Relaxed structures from a DFT study of an O vacancy holding one H in amorphous In-Ga-Zn oxide (In:Ga:Zn = 10:1:1)

They can include metastable forms and reference structures, such as a clean host or a free molecule. Learned potentials proposed many of the starting structures, and made any amorphous part.

A periodic cell (Ga6HIn60O104Zn6, charge -1), relaxed in HSE06:
177
Lattice="13.3139 0 0 0 13.3139 0 0 0 13.3139" pbc="T T T"
O 1.872 7.714 0.007
In 0.418 3.984 0.083
O 10.655 7.752 0.08
In 6.344 3.312 0.178
O 2.425 4.78 0.192
O 12.462 2.185 0.27
Zn 10.877 5.729 0.331
In 6.428 6.816 0.313
In 12.961 7.769 0.258
O 8.445 10.791 0.319
In 6.495 9.838 0.448
O 1.846 2.293 0.545
O 5.929 11.869 0.688
In 2.827 9.534 0.838
In 8.065 12.762 0.781
O 4.649 2.338 0.921
O 4.839 8.546 0.93
O 9.984 0.219 1.002
O 4.848 5.593 1.011
In 9.565 9.28 1.032
In 12.837 11.244 0.973
O 12.697 5.487 1.096
In 0.477 0.954 1.319
In 2.927 6.462 1.443
Ga 8.528 4.71 1.646
O 9.63 3.141 1.671
O 1.237 10.558 1.825
In 2.963 3.4 1.959
O 11.155 10.548 2.037
O 10.002 5.742 2.096
O 7 3.627 2.199
O 7.018 0.427 2.335
O 7.429 6.318 2.258
O 12.689 7.961 2.404
O 12.774 12.902 2.394
O 2.656 8.181 2.594
In 5.302 12.035 2.634
O 6.417 9.863 2.679
O 3.671 10.694 2.663
In 5.655 1.975 2.844
O 2.173 5.166 2.881
In 10.737 12.66 2.913
O 9.207 8.884 3.034
O 4.232 0.454 3.109
In 5.849 5.223 3.11
In 11.896 5.764 3.094
In 4.711 8.756 3.249
O 1.605 1.967 3.267
Ga 10.37 2.853 3.316
O 12.078 3.582 3.325
O 4.435 3.661 3.428
Ga 1.995 10.913 3.471
O 8.893 11.847 3.498
In 11.259 9.041 3.565
O 4.66 6.731 3.828
In 8.502 6.946 3.939
In 1.064 7.854 3.871
O 10.017 1.177 3.979
Ga 2.84 0.855 4.188
In 7.812 10.213 4.208
In 7.871 0.182 4.311
O 10.53 7.008 4.4
O 1.89 12.552 4.377
O 6.303 11.958 4.467
In 0.3 3.076 4.601
O 13.133 6.399 4.628
O 6.711 1.976 4.702
O 9.617 3.911 4.66
In 3.29 5.363 4.706
O 1.082 9.812 4.671
O 7.068 5.421 4.92
O 11.524 12.384 4.895
Zn 7.766 3.609 5.175
O 7.699 8.366 5.234
O 4.437 9.625 5.16
In 0.114 12.773 5.404
O 1.731 4.23 5.535
O 2.255 7.11 5.521
O 11.62 9.349 5.564
O 3.5 1.595 5.695
O 13.02 1.464 5.874
In 10.596 0.598 6.058
Ga 10.664 4.178 6.168
O 12.498 4.162 6.181
O 4.458 4.29 6.205
In 5.349 11.24 6.176
O 8.576 0.195 6.272
In 5.481 1.917 6.419
In 10.933 7.527 6.375
In 0.667 5.856 6.523
In 3.378 8.593 6.588
O 7.32 10.599 6.65
Zn 2.897 3.154 6.739
In 0.004 9.654 6.686
In 5.974 5.459 6.916
O 10.097 5.695 6.957
O 10.417 2.595 7.142
O 7.124 3.388 7.053
O 5.792 13.159 7.072
O 0.442 11.694 7.154
In 7.542 8.599 7.304
O 4.585 7.15 7.424
O 12.785 7.463 7.385
In 12.731 2.605 7.745
O 1.755 9.306 7.687
O 9.574 8.303 7.845
O 4.195 10.52 7.778
In 7.773 12.376 7.81
O 11.24 13.234 7.856
O 7.399 6.506 8.012
O 1.556 3.021 8.088
O 1.913 5.884 8.238
O 4.642 2.028 8.33
O 2.808 13.197 8.295
In 8.62 2.779 8.359
In 2.242 11.213 8.437
Zn 12.857 12.649 8.704
In 9.449 6.237 8.835
Ga 3.514 6.575 8.937
O 12.618 4.339 8.96
Zn 10.136 9.774 9.01
In 4.8 13.224 8.977
O 12.083 9.709 9.075
O 9.151 11.459 9.11
O 8.528 0.864 9.193
O 5.011 5.344 9.208
O 13.208 1.222 9.281
In 2.029 1.448 9.343
O 6.713 8.863 9.251
O 6.446 11.879 9.435
In 12.871 7.735 9.53
Zn 10.226 13.134 9.486
O 9.637 4.191 9.564
In 5.022 10.006 9.746
In 5.038 3.326 9.842
In 1.356 4.487 9.763
In 6.335 6.92 9.916
O 3.721 8.282 9.86
O 7.176 3.21 10.045
O 0.883 11.512 10.047
O 10.955 6.977 10.134
O 3.863 11.71 10.353
O 2.967 3.037 10.511
In 11.518 3.899 10.639
O 2.608 6.031 10.703
O 8.265 6.381 10.688
O 11.667 12.519 10.67
O 5.298 0.918 10.898
In 7.402 1.239 10.916
In 12.444 10.637 10.909
In 7.954 10.973 10.855
O 9.578 9.664 10.959
In 2 8.212 11.145
O 1.644 0.842 11.299
O 10.965 1.907 11.283
O 0.165 3.903 11.404
In 8.454 4.334 11.391
In 12.797 0.865 11.465
In 9.556 7.753 11.624
O 6.075 10.341 11.677
In 2.101 12.096 11.745
O 5.487 6.661 11.776
O 5.029 3.598 11.936
In 5.281 12.334 12.024
O 7.592 12.796 11.979
In 3.922 5.331 12.125
H 12.796 6.779 12.119
O 2.495 10.088 12.205
O 10.369 4.446 12.328
In 3.385 1.81 12.371
O 8.08 2.383 12.563
O 12.653 9.809 12.759
O 3.557 13.093 12.896
O 0.283 12.742 13.007
O 7.884 8.227 13.223
In 10.296 2.085 13.307
O 7.668 5.006 13.26

A periodic cell (Ga6HIn60O104Zn6, charge +1), relaxed in r2SCAN:
177
Lattice="13.3139 0 0 0 13.3139 0 0 0 13.3139" pbc="T T T"
O 12.486 2.201 0.071
O 2.419 4.858 0.06
O 1.846 7.84 0.142
O 8.549 10.709 0.123
In 6.319 3.27 0.172
Zn 10.834 5.717 0.195
In 6.344 6.739 0.29
In 13.032 7.856 0.318
In 6.566 9.717 0.401
O 1.855 2.373 0.518
O 4.712 8.564 0.486
O 6.066 11.721 0.741
O 12.729 5.692 0.827
O 10.019 0.227 0.93
In 9.763 9.276 0.903
In 8.12 12.665 0.867
O 4.63 2.362 1.003
In 12.947 11.315 1.035
In 2.803 9.652 1.12
O 4.84 5.677 1.304
In 0.474 1.085 1.366
In 2.895 6.471 1.359
O 9.582 3.143 1.606
Ga 8.508 4.722 1.613
In 2.939 3.431 1.979
O 10.027 5.771 1.977
O 11.219 10.582 2.014
O 1.169 10.502 2.147
O 6.976 3.632 2.193
O 7.45 6.308 2.214
O 6.915 0.467 2.276
O 12.787 12.985 2.4
O 12.73 7.998 2.455
O 6.441 9.386 2.545
In 5.198 12.203 2.516
O 2.847 8.111 2.729
O 2.125 5.199 2.828
O 3.729 10.714 2.79
In 5.634 2.039 2.915
O 9.272 8.915 2.906
In 10.751 12.688 2.861
In 11.902 5.805 2.991
O 4.149 0.534 3.141
O 12.094 3.579 3.132
In 5.858 5.242 3.146
O 8.79 11.887 3.127
Ga 10.363 2.86 3.233
O 1.558 1.98 3.255
O 4.383 3.701 3.506
In 4.779 8.631 3.487
In 11.288 9.111 3.604
Ga 2.099 10.91 3.715
O 10.006 1.171 3.909
In 8.54 6.982 3.851
In 1.078 7.869 3.921
In 7.792 10.192 3.954
In 7.848 0.169 4.235
Ga 2.756 0.882 4.245
O 10.552 7.053 4.333
O 6.32 11.84 4.303
O 4.841 6.664 4.363
O 1.865 12.562 4.524
In 0.192 3.051 4.583
O 9.62 3.934 4.556
O 13.128 6.342 4.561
O 6.726 1.953 4.71
In 3.212 5.295 4.693
O 7.191 5.414 4.864
O 11.449 12.278 4.885
O 1.45 9.705 4.965
O 7.726 8.437 5.145
Zn 7.807 3.583 5.197
O 4.521 9.64 5.244
O 1.67 4.176 5.516
In 0.041 12.637 5.525
O 2.193 7.029 5.556
O 11.77 9.291 5.602
O 3.467 1.622 5.721
O 12.896 1.374 5.785
In 10.589 0.604 5.991
O 12.428 4.108 6.125
Ga 10.609 4.171 6.124
In 5.376 11.344 6.13
O 8.623 0.028 6.17
O 4.42 4.29 6.301
In 10.911 7.478 6.339
In 5.431 2.02 6.438
In 0.575 5.789 6.477
In 5.803 5.83 6.476
In 3.175 8.711 6.479
O 7.28 10.672 6.725
Zn 2.816 3.145 6.753
O 9.959 5.678 6.881
O 10.26 2.575 7.017
O 7.063 3.328 7.01
In 13.214 9.537 7.102
O 5.805 13.255 7.065
In 7.576 8.679 7.237
O 0.353 11.627 7.329
O 4.41 7.253 7.391
O 12.702 7.323 7.446
O 4.204 10.643 7.742
In 12.542 2.282 7.765
O 9.578 8.283 7.819
In 7.815 12.414 7.849
O 11.417 0.304 7.924
O 7.164 6.591 7.885
O 1.778 9.209 7.949
O 1.379 2.885 7.982
In 8.54 2.739 8.297
O 1.794 5.911 8.294
O 2.732 13.165 8.326
O 4.397 2.027 8.379
In 2.28 11.164 8.611
In 9.174 6.193 8.729
O 12.368 4.083 8.823
Ga 3.363 6.742 8.864
Zn 12.918 12.648 8.881
O 12.08 9.564 9.047
Zn 10.105 9.766 8.977
In 4.742 13.221 8.963
O 8.528 0.842 9.174
O 9.251 11.511 9.163
O 6.995 8.946 9.274
In 2.137 1.529 9.365
O 0.019 1.189 9.544
O 9.473 4.175 9.514
In 1.047 4.404 9.516
O 4.678 5.493 9.512
In 5.317 10.182 9.53
O 6.491 12.023 9.485
In 12.605 7.442 9.646
Zn 10.288 13.271 9.55
In 4.986 3.421 9.718
In 6.121 7.072 9.853
O 4.236 8.336 9.852
O 7.045 3.146 9.971
O 10.665 6.725 10.158
O 0.901 11.427 10.222
O 3.888 11.639 10.349
O 2.799 3.548 10.377
In 11.344 3.888 10.584
O 7.97 6.344 10.62
O 11.701 12.442 10.654
O 2.487 6.713 10.831
In 7.314 1.177 10.879
H 1.522 6.813 10.941
In 12.398 10.494 10.925
O 5.211 0.832 10.974
O 9.804 9.629 10.983
In 8.168 10.987 11.02
O 10.874 1.823 11.173
O 2.021 0.914 11.336
In 8.301 4.318 11.32
O 13.274 4.435 11.322
In 12.767 0.817 11.557
In 9.376 7.689 11.557
O 6.189 10.282 11.63
In 3.646 5.095 11.714
In 2.192 12.113 11.807
O 4.933 3.438 11.908
O 5.131 6.673 11.869
In 3.636 8.364 11.877
O 7.609 12.799 12.036
In 5.327 12.212 12.054
O 10.234 4.358 12.318
In 3.59 1.653 12.536
O 8.015 2.383 12.487
O 2.833 10.213 12.464
O 12.766 9.836 12.845
O 0.408 12.814 13.04
O 3.68 12.935 13.132
In 10.196 2.101 13.205
In 0.442 4.024 13.249
O 7.571 4.99 13.218
O 10.829 7.726 13.198
O 7.917 8.088 13.151

A periodic cell (Ga6HIn60O104Zn6, charge +1), relaxed in HSE06:
177
Lattice="13.3139 0 0 0 13.3139 0 0 0 13.3139" pbc="T T T"
O 12.496 2.218 0.078
O 2.422 4.858 0.057
In 6.322 3.268 0.163
Zn 10.843 5.732 0.189
O 1.832 7.831 0.153
O 8.531 10.686 0.207
In 6.328 6.727 0.274
In 13.027 7.866 0.316
O 4.695 8.6 0.442
In 6.566 9.715 0.399
O 1.864 2.375 0.532
O 12.739 5.703 0.815
O 6.07 11.72 0.755
O 9.999 0.232 0.949
In 9.793 9.293 0.919
In 8.121 12.649 0.874
O 4.644 2.364 1.005
In 12.947 11.324 1.018
In 2.813 9.655 1.099
In 0.474 1.093 1.343
O 4.844 5.733 1.334
In 2.889 6.469 1.355
O 9.584 3.147 1.627
Ga 8.508 4.725 1.616
In 2.943 3.417 1.993
O 10.044 5.758 1.971
O 11.24 10.583 2.029
O 1.192 10.544 2.096
O 6.966 3.633 2.178
O 7.469 6.289 2.233
O 6.923 0.449 2.294
O 12.767 13 2.342
O 12.723 8.013 2.447
O 6.421 9.358 2.544
In 5.2 12.204 2.524
O 2.847 8.115 2.712
O 2.153 5.189 2.819
O 3.73 10.721 2.777
In 5.652 2.037 2.917
O 9.289 8.91 2.907
In 10.755 12.696 2.871
In 11.894 5.809 2.991
O 4.162 0.538 3.145
In 5.862 5.245 3.148
O 12.084 3.597 3.17
O 8.809 11.882 3.169
O 1.562 1.989 3.268
Ga 10.357 2.871 3.26
O 4.398 3.701 3.491
In 4.759 8.634 3.496
In 11.291 9.101 3.612
Ga 2.092 10.924 3.683
O 10.016 1.175 3.919
In 8.532 6.989 3.864
In 1.081 7.88 3.901
In 7.788 10.178 3.915
In 7.842 0.15 4.246
Ga 2.767 0.89 4.244
O 10.539 7.049 4.349
O 6.317 11.816 4.305
O 4.836 6.667 4.36
O 13.139 6.353 4.529
O 1.857 12.574 4.506
In 0.192 3.066 4.595
O 9.612 3.923 4.592
O 6.72 1.932 4.715
In 3.213 5.296 4.685
O 7.171 5.412 4.875
O 1.44 9.71 4.908
O 11.482 12.324 4.884
O 7.727 8.454 5.137
Zn 7.79 3.581 5.225
O 4.492 9.637 5.248
O 1.666 4.195 5.513
O 2.185 7.034 5.534
In 0.059 12.666 5.537
O 11.767 9.287 5.603
O 3.484 1.628 5.721
O 12.924 1.396 5.797
In 10.587 0.612 5.992
O 12.432 4.132 6.135
Ga 10.615 4.171 6.149
In 5.381 11.317 6.136
O 8.634 0.011 6.168
O 4.414 4.319 6.29
In 10.902 7.481 6.35
In 5.44 1.98 6.455
In 0.57 5.816 6.458
In 5.775 5.863 6.461
In 3.153 8.697 6.467
Zn 2.818 3.158 6.74
O 7.263 10.661 6.745
O 9.973 5.68 6.909
O 10.262 2.57 7.028
O 7.071 3.26 7.032
In 13.183 9.546 7.12
O 5.8 13.228 7.079
In 7.578 8.679 7.233
O 0.353 11.637 7.32
O 4.374 7.255 7.391
O 12.691 7.333 7.446
O 4.206 10.65 7.749
In 12.56 2.269 7.771
O 9.566 8.29 7.804
In 7.807 12.404 7.833
O 11.446 0.322 7.912
O 7.152 6.597 7.863
O 1.765 9.249 7.901
O 1.388 2.866 7.987
In 8.553 2.732 8.321
O 1.78 5.896 8.283
O 2.759 13.174 8.347
O 4.438 2.017 8.407
In 2.29 11.183 8.57
In 9.158 6.199 8.734
O 12.359 4.03 8.848
Ga 3.355 6.713 8.865
Zn 12.943 12.664 8.882
Zn 10.101 9.744 9.006
In 4.763 13.215 8.991
O 12.08 9.581 9.064
O 9.251 11.507 9.118
O 8.536 0.839 9.187
O 6.952 8.931 9.252
In 2.155 1.537 9.375
O 9.477 4.178 9.525
In 1.032 4.397 9.502
O 4.694 5.486 9.493
In 5.298 10.171 9.532
O 6.513 11.992 9.479
Zn 10.292 13.21 9.497
O 0.041 1.188 9.587
In 5.006 3.424 9.729
In 12.58 7.44 9.675
In 6.104 7.068 9.845
O 4.232 8.328 9.864
O 7.057 3.144 10.002
O 10.61 6.791 10.151
O 0.952 11.441 10.201
O 2.801 3.582 10.345
O 3.92 11.646 10.358
In 11.343 3.847 10.604
O 7.941 6.336 10.613
O 11.722 12.414 10.627
O 2.481 6.71 10.814
In 7.351 1.175 10.9
H 1.517 6.812 10.896
In 12.502 10.501 10.91
In 8.11 11.005 10.945
O 5.269 0.808 10.992
O 9.673 9.627 10.969
O 10.866 1.817 11.227
O 2.123 0.913 11.324
In 8.308 4.327 11.325
O 13.274 4.404 11.316
In 12.722 0.796 11.562
In 9.321 7.705 11.565
O 6.185 10.294 11.634
In 3.626 5.081 11.703
In 2.231 12.123 11.791
O 4.917 3.426 11.911
O 5.095 6.649 11.873
In 3.615 8.36 11.868
O 7.641 12.782 12.038
In 5.35 12.211 12.067
O 10.23 4.371 12.31
O 2.763 10.192 12.439
O 8.018 2.386 12.502
In 3.623 1.632 12.564
O 12.742 9.844 12.837
O 0.406 12.825 13.003
O 7.867 8.07 13.143
O 3.701 12.916 13.137
In 10.189 2.101 13.241
In 0.452 4.034 13.239
O 7.562 4.986 13.219
O 10.806 7.749 13.192

A periodic cell (Ga6HIn60O104Zn6, charge +1), relaxed in r2SCAN:
177
Lattice="13.3139 0 0 0 13.3139 0 0 0 13.3139" pbc="T T T"
O 12.528 2.232 0.1
In 0.442 4 0.131
O 2.393 4.826 0.145
O 1.861 7.752 0.085
O 8.56 10.696 0.119
In 6.311 3.304 0.203
Zn 10.823 5.737 0.213
In 6.333 6.729 0.258
In 13.052 7.88 0.33
O 4.7 8.478 0.431
In 6.547 9.697 0.383
O 1.897 2.33 0.544
O 6.09 11.724 0.739
O 12.72 5.703 0.846
O 10.038 0.23 0.942
In 9.731 9.245 0.928
In 8.14 12.648 0.885
O 4.662 2.319 1.019
In 2.821 9.653 1.013
In 12.902 11.313 0.999
O 4.869 5.548 1.211
In 0.515 1.038 1.368
In 2.974 6.477 1.401
O 9.605 3.161 1.622
Ga 8.511 4.736 1.64
In 2.978 3.428 2
O 10.025 5.787 1.977
O 1.195 10.544 2.01
O 11.198 10.58 2.011
O 7.004 3.629 2.229
O 7.451 6.312 2.24
O 6.939 0.458 2.306
O 12.695 8.009 2.448
O 12.787 12.969 2.397
O 6.41 9.437 2.527
In 5.211 12.19 2.517
O 2.765 8.183 2.653
O 3.713 10.718 2.721
O 2.156 5.205 2.842
In 5.666 2.032 2.939
O 9.25 8.906 2.927
In 10.755 12.694 2.875
In 11.868 5.834 3.011
O 8.797 11.889 3.134
O 4.182 0.528 3.163
O 12.088 3.61 3.163
In 5.859 5.247 3.152
O 1.562 1.975 3.255
Ga 10.362 2.87 3.256
In 4.712 8.708 3.442
O 4.41 3.681 3.52
In 11.266 9.127 3.614
Ga 2.054 10.905 3.628
O 10.012 1.183 3.93
In 8.482 6.977 3.921
In 1.064 7.891 3.892
In 7.783 10.192 3.944
O 4.729 6.722 4.074
Ga 2.765 0.872 4.234
In 7.852 0.155 4.264
O 10.512 7.043 4.349
O 6.319 11.827 4.319
O 1.869 12.556 4.46
In 0.2 3.051 4.584
O 9.607 3.949 4.577
O 13.106 6.376 4.563
In 3.26 5.345 4.713
O 6.739 1.951 4.762
O 1.203 9.79 4.843
O 7.096 5.429 4.946
O 11.45 12.292 4.889
Zn 7.778 3.61 5.186
O 7.705 8.47 5.164
O 4.359 9.716 5.199
O 1.679 4.202 5.466
O 2.21 7.096 5.513
In 0.061 12.642 5.474
O 11.67 9.328 5.619
O 3.434 1.583 5.743
O 12.91 1.378 5.784
In 10.607 0.614 6.008
Ga 10.621 4.168 6.134
In 5.351 11.324 6.138
O 8.639 0.023 6.192
O 12.447 4.089 6.184
O 4.402 4.221 6.269
In 10.919 7.483 6.343
In 5.394 1.995 6.45
In 0.602 5.813 6.432
In 3.274 8.641 6.57
Zn 2.778 3.146 6.709
O 7.245 10.654 6.76
In 5.892 5.516 6.856
O 10.012 5.675 6.915
O 10.254 2.587 7.042
In 13.249 9.579 6.965
O 7.019 3.411 7.052
O 5.796 13.237 7.061
In 7.577 8.658 7.257
O 0.373 11.658 7.29
O 4.488 7.176 7.384
O 12.745 7.347 7.402
In 12.597 2.305 7.78
O 9.598 8.283 7.832
O 4.227 10.583 7.772
O 11.448 0.331 7.931
O 7.285 6.593 7.948
O 1.769 9.231 7.885
In 7.799 12.399 7.853
O 1.407 2.894 7.992
O 1.922 5.852 8.111
In 8.529 2.748 8.308
O 2.754 13.158 8.333
O 4.454 1.994 8.425
In 2.284 11.16 8.579
In 9.254 6.214 8.769
Ga 3.461 6.623 8.9
Zn 10.137 9.781 8.941
Zn 12.948 12.651 8.861
O 12.502 4.069 8.964
O 12.114 9.589 8.991
In 4.76 13.208 8.989
O 8.541 0.845 9.173
O 4.959 5.39 9.202
O 9.255 11.502 9.151
O 7.032 8.944 9.306
In 2.163 1.531 9.374
O 9.492 4.173 9.522
In 1.196 4.521 9.49
O 6.501 12.03 9.506
Zn 10.29 13.241 9.504
O 0.048 1.187 9.556
In 12.684 7.515 9.573
In 5.334 10.159 9.578
In 5.017 3.385 9.784
O 4.281 8.299 9.848
In 6.183 7.063 9.901
O 7.087 3.126 10.007
O 10.768 6.713 10.184
O 0.892 11.433 10.189
O 2.81 3.512 10.378
O 3.915 11.644 10.357
In 11.324 3.893 10.585
O 2.555 6.446 10.64
O 11.688 12.444 10.643
O 8.049 6.35 10.666
In 7.356 1.17 10.91
In 12.373 10.489 10.897
O 5.245 0.827 11.036
O 9.884 9.645 10.97
In 8.217 10.981 11.04
O 10.928 1.857 11.216
O 2.065 0.881 11.34
In 8.318 4.32 11.348
O 0.031 4.658 11.45
In 12.777 0.783 11.549
H 13.304 5.632 11.509
In 9.441 7.708 11.558
O 6.242 10.295 11.635
In 3.597 5.043 11.795
O 5.168 6.564 11.806
In 3.432 8.166 11.77
In 2.205 12.065 11.776
O 4.919 3.42 11.938
O 7.673 12.797 12.048
In 5.358 12.204 12.058
O 10.275 4.369 12.324
O 2.794 10.11 12.339
O 8.034 2.396 12.52
In 3.617 1.58 12.579
O 12.775 9.831 12.812
O 0.397 12.812 13.022
O 3.671 12.845 13.149
In 10.203 2.105 13.234
O 7.599 4.992 13.242
O 10.846 7.732 13.213
O 7.928 8.082 13.151

A periodic cell (Ga6HIn60O104Zn6, charge +1), relaxed in HSE06:
177
Lattice="13.3139 0 0 0 13.3139 0 0 0 13.3139" pbc="T T T"
O 12.539 2.262 0.11
In 0.456 4.015 0.115
O 2.403 4.822 0.138
O 1.846 7.749 0.095
In 6.319 3.296 0.194
Zn 10.835 5.747 0.205
In 6.321 6.72 0.239
O 8.536 10.678 0.196
In 13.043 7.886 0.323
O 4.68 8.516 0.38
In 6.546 9.699 0.385
O 1.907 2.331 0.556
O 12.732 5.714 0.835
O 6.088 11.722 0.758
In 9.752 9.258 0.937
In 8.138 12.633 0.897
O 10.015 0.235 0.96
O 4.677 2.324 1.019
In 2.831 9.655 1.002
In 12.902 11.322 0.98
O 4.869 5.609 1.237
In 0.507 1.053 1.343
In 2.957 6.475 1.396
O 9.605 3.162 1.64
Ga 8.511 4.737 1.644
In 2.983 3.417 2.008
O 10.045 5.768 1.969
O 1.218 10.589 1.961
O 11.218 10.582 2.02
O 6.991 3.629 2.215
O 6.943 0.442 2.326
O 7.474 6.291 2.266
O 12.765 12.986 2.337
O 12.692 8.02 2.438
O 6.389 9.407 2.528
In 5.207 12.188 2.53
O 2.766 8.182 2.642
O 3.711 10.718 2.728
O 2.178 5.192 2.832
In 5.679 2.031 2.941
O 9.268 8.902 2.925
In 10.756 12.702 2.883
In 11.865 5.84 3.011
O 4.191 0.531 3.163
O 12.079 3.628 3.198
In 5.859 5.253 3.152
O 8.811 11.883 3.171
O 1.563 1.986 3.265
Ga 10.358 2.883 3.278
O 4.423 3.681 3.503
In 4.694 8.705 3.458
In 11.272 9.119 3.612
Ga 2.037 10.925 3.598
O 10.023 1.189 3.936
In 8.479 6.98 3.936
In 1.066 7.905 3.882
In 7.779 10.176 3.907
O 4.725 6.72 4.079
Ga 2.77 0.881 4.229
In 7.843 0.135 4.275
O 6.317 11.802 4.32
O 10.506 7.039 4.362
O 1.854 12.572 4.444
O 13.124 6.381 4.534
In 0.201 3.069 4.591
O 9.602 3.944 4.604
In 3.257 5.348 4.704
O 6.73 1.932 4.77
O 1.183 9.803 4.787
O 11.476 12.338 4.887
O 7.08 5.424 4.955
Zn 7.765 3.604 5.203
O 7.718 8.483 5.159
O 4.368 9.693 5.222
O 1.673 4.222 5.466
O 2.205 7.102 5.502
In 0.071 12.67 5.487
O 11.679 9.321 5.609
O 3.449 1.588 5.738
O 12.938 1.4 5.79
In 10.599 0.629 6.004
In 5.363 11.3 6.147
O 8.648 0.007 6.188
O 12.448 4.101 6.198
Ga 10.623 4.172 6.154
O 4.395 4.24 6.259
In 0.597 5.838 6.42
In 10.907 7.492 6.352
In 5.399 1.968 6.464
In 3.276 8.617 6.57
Zn 2.776 3.153 6.693
O 7.236 10.643 6.777
In 5.881 5.513 6.853
O 10.028 5.681 6.939
O 10.235 2.588 7.043
In 13.228 9.581 6.978
O 7.011 3.385 7.068
O 5.797 13.215 7.073
In 7.578 8.655 7.254
O 0.371 11.662 7.281
O 4.46 7.159 7.405
O 12.732 7.359 7.399
In 12.617 2.297 7.776
O 9.585 8.293 7.816
O 1.77 9.268 7.83
O 4.234 10.592 7.783
In 7.798 12.389 7.838
O 11.472 0.361 7.913
O 7.275 6.588 7.933
O 1.417 2.87 7.993
O 1.894 5.844 8.12
In 8.527 2.75 8.323
O 4.493 1.982 8.448
O 2.786 13.162 8.353
In 2.298 11.176 8.533
In 9.234 6.218 8.771
Ga 3.442 6.598 8.914
Zn 12.966 12.666 8.853
O 12.495 4.01 8.991
O 12.119 9.593 9.013
Zn 10.136 9.759 8.978
In 4.787 13.201 9.013
O 9.261 11.505 9.113
O 8.547 0.851 9.181
O 4.954 5.378 9.209
O 6.984 8.921 9.28
In 2.182 1.531 9.381
O 9.493 4.173 9.531
In 1.179 4.498 9.475
O 6.53 12.002 9.5
Zn 10.297 13.2 9.452
O 0.071 1.182 9.586
In 12.656 7.497 9.598
In 5.32 10.15 9.587
In 5.034 3.382 9.794
In 6.158 7.055 9.895
O 4.274 8.301 9.867
O 7.096 3.126 10.031
O 10.701 6.777 10.174
O 0.955 11.443 10.168
O 2.813 3.532 10.352
O 3.957 11.654 10.376
In 11.312 3.847 10.598
O 2.562 6.455 10.648
O 11.72 12.412 10.599
O 8.015 6.34 10.662
In 7.39 1.169 10.926
In 12.497 10.494 10.875
O 5.3 0.811 11.048
O 9.744 9.638 10.96
In 8.165 11.005 10.976
O 2.154 0.88 11.329
O 10.923 1.84 11.266
In 8.32 4.33 11.352
O 0.028 4.647 11.441
In 12.741 0.757 11.541
H 13.295 5.619 11.473
In 9.38 7.719 11.566
O 6.241 10.31 11.642
In 3.586 5.036 11.779
O 5.154 6.542 11.805
In 3.419 8.172 11.772
In 2.251 12.078 11.76
O 4.908 3.413 11.942
In 5.38 12.209 12.074
O 7.698 12.787 12.055
O 10.271 4.377 12.312
O 2.727 10.102 12.332
O 8.04 2.4 12.528
In 3.644 1.57 12.601
O 12.748 9.838 12.802
O 0.39 12.826 12.986
O 7.591 4.986 13.246
O 10.82 7.75 13.205
O 7.885 8.068 13.155
O 3.694 12.84 13.151
In 10.196 2.104 13.266
